Relaxed structures: R-3m AgScO2(0001) on I-42d CuInSe2(101)

8 cells of AgScO2(0001) on 2 of CuInSe2(101), with [1-100] along [010]; the film is strained by +4.4% and +1.4% in the plane and −1.2% along its normal. The learned potential PET-MAD placed the film on the substrate, for up to three pairs of terminations. DFT then relaxed up to 6 Å on each side of the interface, with the rest of the substrate held and the rest of the film rigid, and the same atoms of each slab alone.

The interface (24 Ag, 20 Cu, 20 In, 48 O, 24 Sc and 40 Se atoms), relaxed in r2SCAN+rVV10:
176
Lattice="5.7861 0 0 0 12.9748 0 0 0 57.6" pbc="T T F"
Se 1.609 2.059 7.266
Se 4.502 8.546 7.266
Cu 0.001 0.68 8.04
Cu 2.894 7.167 8.04
Cu 0.295 3.376 8.634
Cu 3.188 9.863 8.634
Se 1.304 5.729 8.813
Se 4.197 12.217 8.813
In 2.775 1.387 9.458
In 5.669 7.874 9.458
Se 4.431 3.284 10.272
Se 1.538 9.772 10.272
In 2.871 5.309 10.862
In 5.764 11.796 10.862
Se 1.455 0.802 11.664
Se 4.348 7.289 11.664
Cu 0 2.654 12.156
Cu 2.893 9.141 12.156
Se 1.272 4.598 12.803
Se 4.165 11.085 12.803
Cu 2.893 0.055 13.45
Cu 0 6.542 13.45
Se 4.34 1.922 13.942
Se 1.446 8.409 13.942
In 2.893 3.944 14.745
In 0 10.431 14.745
Se 4.514 5.888 15.393
Se 1.621 12.376 15.393
In 0 1.345 16.04
In 2.893 7.833 16.04
Se 1.446 3.368 16.844
Se 4.34 9.855 16.844
Cu 0 5.234 17.335
Cu 2.893 11.721 17.335
Se 4.165 0.691 17.982
Se 1.272 7.178 17.982
Cu 2.893 2.635 18.629
Cu 0 9.123 18.629
Se 4.34 4.502 19.12
Se 1.446 10.989 19.12
In 0 0.037 19.924
In 2.893 6.524 19.924
Se 1.621 1.981 20.572
Se 4.514 8.469 20.572
In 0 3.926 21.219
In 2.893 10.413 21.219
Se 1.446 5.948 22.023
Se 4.34 12.435 22.023
Cu 2.893 1.327 22.514
Cu 0 7.814 22.514
Se 4.165 3.271 23.161
Se 1.272 9.759 23.161
Cu 2.893 5.216 23.808
Cu 0 11.703 23.808
Se 1.446 0.595 24.299
Se 4.34 7.082 24.299
In 0 2.617 25.103
In 2.893 9.104 25.103
Se 1.621 4.561 25.75
Se 4.514 11.049 25.75
In 2.893 0.018 26.398
In 0 6.506 26.398
Se 4.344 2.044 27.171
Se 1.478 8.493 27.237
Cu 2.999 3.971 27.628
Cu 5.709 10.274 27.744
Se 1.141 12.33 28.19
Se 4.189 5.907 28.387
Cu 0.055 1.369 28.961
Cu 2.878 7.856 29.123
Se 1.52 3.206 29.334
Se 4.497 9.509 29.708
In 2.853 11.448 29.903
In 0.126 5.225 30.244
Se 4.333 0.551 30.645
Se 1.668 7.174 31.142
In 2.711 2.406 31.545
Se 4.752 3.961 32.175
Se 1.744 11.149 32.184
Ag 4.052 9.578 32.373
Ag 3.338 6.217 32.807
Ag 5.202 12.364 32.752
Ag 0.503 2.185 33.229
In 0.933 8.88 33.279
O 4.825 8.938 34.397
O 1.443 0.856 34.715
O 1.509 7.453 34.745
O 4.43 2.392 34.811
O 1.497 4.052 34.801
O 4.311 5.731 34.769
O 4.402 12.161 34.791
O 1.475 10.371 34.888
Sc 2.452 12.171 35.6
Sc 2.478 2.452 35.739
Sc 5.363 4.051 35.697
Sc 2.436 5.626 35.734
Sc 5.281 7.247 35.724
Sc 5.326 10.595 35.774
Sc 5.317 0.826 35.854
Sc 2.268 8.924 36.118
O 3.369 0.758 36.745
O 0.518 5.731 36.725
O 3.426 7.339 36.745
O 3.438 10.518 36.734
O 0.575 12.147 36.74
O 0.539 2.45 36.771
O 3.434 4.076 36.753
O 0.369 8.889 36.811
Ag 3.41 0.817 38.817
Ag 0.517 2.438 38.817
Ag 3.41 4.06 38.817
Ag 0.517 5.682 38.817
Ag 3.41 7.304 38.817
Ag 0.517 8.926 38.817
Ag 3.41 10.548 38.817
Ag 0.517 12.169 38.817
O 3.405 0.816 40.881
O 0.512 2.438 40.881
O 3.405 4.06 40.881
O 0.512 5.681 40.881
O 3.405 7.303 40.881
O 0.512 8.925 40.881
O 3.405 10.547 40.881
O 0.512 12.169 40.881
Sc 1.48 0.816 41.876
Sc 4.373 2.438 41.876
Sc 1.48 4.059 41.876
Sc 4.373 5.681 41.876
Sc 1.48 7.303 41.876
Sc 4.373 8.925 41.876
Sc 1.48 10.547 41.876
Sc 4.373 12.169 41.876
O 5.341 0.815 42.872
O 2.448 2.437 42.872
O 5.341 4.059 42.872
O 2.448 5.68 42.872
O 5.341 7.302 42.872
O 2.448 8.924 42.872
O 5.341 10.546 42.872
O 2.448 12.168 42.872
Ag 5.338 0.817 44.936
Ag 2.445 2.438 44.936
Ag 5.338 4.06 44.936
Ag 2.445 5.682 44.936
Ag 5.338 7.304 44.936
Ag 2.445 8.926 44.936
Ag 5.338 10.548 44.936
Ag 2.445 12.169 44.936
O 5.359 0.818 46.997
O 2.412 2.44 46.99
O 5.359 4.061 46.997
O 2.412 5.684 46.99
O 5.359 7.305 46.997
O 2.412 8.927 46.99
O 5.359 10.549 46.997
O 2.412 12.171 46.99
Sc 3.445 0.82 47.908
Sc 3.445 4.063 47.908
Sc 3.445 7.307 47.908
Sc 3.445 10.551 47.908
Sc 0.489 2.439 48.041
Sc 0.489 5.683 48.041
Sc 0.489 8.927 48.041
Sc 0.489 12.171 48.041
O 4.361 2.44 48.937
O 4.361 5.684 48.937
O 4.361 8.928 48.937
O 4.361 12.171 48.937
O 1.498 0.82 49.028
O 1.498 4.063 49.028
O 1.498 7.307 49.028
O 1.498 10.551 49.028
Ag 2.568 2.439 50.336
Ag 2.568 5.683 50.336
Ag 2.568 8.926 50.336
Ag 2.568 12.17 50.336

The strained slab of R-3m AgScO2(0001) alone (24 Ag, 48 O and 24 Sc atoms), relaxed in r2SCAN+rVV10:
96
Lattice="5.7861 0 0 0 12.9748 0 0 0 30.24" pbc="T T F"
Ag 0.37 2.43 6.612
Ag 0.37 5.674 6.612
Ag 0.37 8.917 6.612
Ag 0.37 12.161 6.612
O 1.458 0.809 7.948
O 1.458 4.053 7.948
O 1.458 7.297 7.948
O 1.458 10.54 7.948
O 4.401 2.432 8.055
O 4.401 5.675 8.055
O 4.401 8.919 8.055
O 4.401 12.163 8.055
Sc 2.472 2.432 8.938
Sc 2.472 5.676 8.938
Sc 2.472 8.919 8.938
Sc 2.472 12.163 8.938
Sc 5.303 0.81 9.099
Sc 5.303 4.054 9.099
Sc 5.303 7.297 9.099
Sc 5.303 10.541 9.099
O 3.378 0.809 9.992
O 0.56 2.431 10.005
O 3.378 4.053 9.992
O 0.56 5.675 10.005
O 3.378 7.297 9.992
O 0.56 8.919 10.005
O 3.378 10.541 9.992
O 0.56 12.162 10.005
Ag 3.407 0.808 12.061
Ag 0.514 2.43 12.061
Ag 3.407 4.052 12.061
Ag 0.514 5.674 12.061
Ag 3.407 7.295 12.061
Ag 0.514 8.917 12.061
Ag 3.407 10.539 12.061
Ag 0.514 12.161 12.061
O 3.403 0.807 14.125
O 0.51 2.429 14.125
O 3.403 4.051 14.125
O 0.51 5.673 14.125
O 3.403 7.295 14.125
O 0.51 8.916 14.125
O 3.403 10.538 14.125
O 0.51 12.16 14.125
Sc 1.478 0.807 15.12
Sc 4.371 2.429 15.12
Sc 1.478 4.051 15.12
Sc 4.371 5.673 15.12
Sc 1.478 7.294 15.12
Sc 4.371 8.916 15.12
Sc 1.478 10.538 15.12
Sc 4.371 12.16 15.12
O 5.339 0.806 16.116
O 2.446 2.428 16.116
O 5.339 4.05 16.116
O 2.446 5.672 16.116
O 5.339 7.294 16.116
O 2.446 8.915 16.116
O 5.339 10.537 16.116
O 2.446 12.159 16.116
Ag 5.336 0.808 18.18
Ag 2.443 2.43 18.18
Ag 5.336 4.052 18.18
Ag 2.443 5.674 18.18
Ag 5.336 7.295 18.18
Ag 2.443 8.917 18.18
Ag 5.336 10.539 18.18
Ag 2.443 12.161 18.18
O 5.357 0.809 20.241
O 2.409 2.431 20.234
O 5.357 4.053 20.241
O 2.409 5.675 20.234
O 5.357 7.296 20.241
O 2.409 8.919 20.234
O 5.357 10.54 20.241
O 2.409 12.162 20.234
Sc 3.442 0.811 21.152
Sc 3.442 4.055 21.152
Sc 3.442 7.298 21.152
Sc 3.442 10.542 21.152
Sc 0.487 2.431 21.285
Sc 0.487 5.674 21.285
Sc 0.487 8.918 21.285
Sc 0.487 12.162 21.285
O 4.358 2.431 22.181
O 4.358 5.675 22.181
O 4.358 8.919 22.181
O 4.358 12.162 22.181
O 1.495 0.811 22.272
O 1.495 4.055 22.272
O 1.495 7.298 22.272
O 1.495 10.542 22.272
Ag 2.566 2.43 23.58
Ag 2.566 5.674 23.58
Ag 2.566 8.918 23.58
Ag 2.566 12.161 23.58

The interface (24 Ag, 20 Cu, 20 In, 48 O, 24 Sc and 40 Se atoms), relaxed in r2SCAN+rVV10:
176
Lattice="5.7861 0 0 0 12.9748 0 0 0 57.6" pbc="T T F"
Se 1.385 5.8 7.183
Se 4.278 12.288 7.183
Se 4.601 3.359 8.351
Se 1.708 9.846 8.351
In 3.33 1.174 8.559
In 0.437 7.661 8.559
In 2.916 5.156 9.126
In 0.023 11.643 9.126
Se 1.32 0.78 10.087
Se 4.214 7.267 10.087
Cu 5.642 2.715 10.408
Cu 2.749 9.202 10.408
Se 1.292 4.567 11.121
Se 4.185 11.055 11.121
Cu 2.911 0.029 11.75
Cu 0.018 6.517 11.75
Se 4.328 1.921 12.278
Se 1.435 8.408 12.278
In 2.893 3.944 13.072
In 0 10.431 13.072
Se 4.514 5.888 13.72
Se 1.621 12.376 13.72
In 0 1.345 14.367
In 2.893 7.833 14.367
Se 1.446 3.368 15.171
Se 4.34 9.855 15.171
Cu 0 5.234 15.662
Cu 2.893 11.721 15.662
Se 4.165 0.691 16.309
Se 1.272 7.178 16.309
Cu 2.893 2.635 16.956
Cu 0 9.123 16.956
Se 4.34 4.502 17.447
Se 1.446 10.989 17.447
In 0 0.037 18.251
In 2.893 6.524 18.251
Se 1.621 1.981 18.898
Se 4.514 8.469 18.898
In 0 3.926 19.546
In 2.893 10.413 19.546
Se 1.446 5.948 20.35
Se 4.34 12.435 20.35
Cu 2.893 1.327 20.841
Cu 0 7.814 20.841
Se 4.165 3.271 21.488
Se 1.272 9.759 21.488
Cu 2.893 5.216 22.135
Cu 0 11.703 22.135
Se 1.446 0.595 22.626
Se 4.34 7.082 22.626
In 0 2.617 23.43
In 2.893 9.104 23.43
Se 1.621 4.561 24.077
Se 4.514 11.049 24.077
In 2.893 0.018 24.725
In 0 6.506 24.725
Se 4.34 2.041 25.528
Se 1.446 8.528 25.528
Cu 2.893 3.907 26.019
Cu 0 10.395 26.019
Se 4.165 5.851 26.667
Se 1.272 12.339 26.667
Cu 5.771 1.285 27.301
Cu 2.895 7.799 27.314
Se 1.458 3.135 27.785
Se 4.274 9.72 27.751
In 0.062 5.191 28.549
In 2.846 11.719 28.678
Se 1.523 7.215 29.206
Se 4.557 0.64 29.27
In 2.875 2.578 29.904
In 5.612 9.131 29.89
Se 4.309 4.649 30.582
Cu 3.164 6.719 30.766
Se 1.511 10.896 30.803
Cu 0.322 0.054 30.943
Se 1.92 1.457 31.974
Se 4.356 8.312 31.958
Ag 5.074 4.584 32.925
Ag 3.885 0.024 33.077
Ag 0.709 7.472 33.117
Cu 2.807 9.488 33.21
Ag 0.715 11.655 33.226
Cu 0.236 1.875 33.451
O 1.804 9.905 34.726
O 4.739 1.768 34.811
O 1.749 6.649 34.838
O 4.69 11.542 34.775
O 1.76 0.116 34.868
O 1.698 3.351 34.881
O 4.693 5.002 34.927
O 4.668 8.239 34.974
Sc 2.697 4.973 35.742
Sc 2.707 1.797 35.788
Sc 5.593 9.831 35.827
Sc 5.611 6.643 35.925
Sc 2.776 8.197 35.884
Sc 2.744 11.524 35.877
Sc 5.653 0.126 35.955
Sc 5.648 3.413 35.958
O 3.721 0.152 36.832
O 3.683 3.358 36.831
O 0.847 8.296 36.847
O 3.707 9.913 36.833
O 0.828 11.453 36.836
O 0.833 1.74 36.865
O 0.842 5.025 36.866
O 3.666 6.585 36.854
Ag 3.711 0.14 38.911
Ag 0.818 1.762 38.911
Ag 3.711 3.384 38.911
Ag 0.818 5.005 38.911
Ag 3.711 6.627 38.911
Ag 0.818 8.249 38.911
Ag 3.711 9.871 38.911
Ag 0.818 11.493 38.911
O 3.707 0.139 40.975
O 0.813 1.761 40.975
O 3.707 3.383 40.975
O 0.813 5.005 40.975
O 3.707 6.627 40.975
O 0.813 8.248 40.975
O 3.707 9.87 40.975
O 0.813 11.492 40.975
Sc 1.782 0.139 41.97
Sc 4.675 1.761 41.97
Sc 1.782 3.383 41.97
Sc 4.675 5.004 41.97
Sc 1.782 6.626 41.97
Sc 4.675 8.248 41.97
Sc 1.782 9.87 41.97
Sc 4.675 11.492 41.97
O 5.643 0.138 42.965
O 2.75 1.76 42.965
O 5.643 3.382 42.965
O 2.75 5.004 42.965
O 5.643 6.625 42.965
O 2.75 8.247 42.965
O 5.643 9.869 42.965
O 2.75 11.491 42.965
Ag 5.64 0.14 45.029
Ag 2.747 1.762 45.029
Ag 5.64 3.384 45.029
Ag 2.747 5.005 45.029
Ag 5.64 6.627 45.029
Ag 2.747 8.249 45.029
Ag 5.64 9.871 45.029
Ag 2.747 11.493 45.029
O 5.661 0.141 47.091
O 2.713 1.763 47.084
O 5.661 3.384 47.091
O 2.713 5.007 47.084
O 5.661 6.628 47.091
O 2.713 8.251 47.084
O 5.661 9.872 47.091
O 2.713 11.494 47.084
Sc 3.746 0.143 48.002
Sc 3.746 3.387 48.002
Sc 3.746 6.63 48.002
Sc 3.746 9.874 48.002
Sc 0.79 1.763 48.135
Sc 0.79 5.006 48.135
Sc 0.79 8.25 48.135
Sc 0.79 11.494 48.135
O 4.662 1.763 49.031
O 4.662 5.007 49.031
O 4.662 8.251 49.031
O 4.662 11.494 49.031
O 1.799 0.143 49.121
O 1.799 3.386 49.121
O 1.799 6.63 49.121
O 1.799 9.874 49.121
Ag 2.869 1.762 50.43
Ag 2.869 5.006 50.43
Ag 2.869 8.249 50.43
Ag 2.869 11.493 50.43
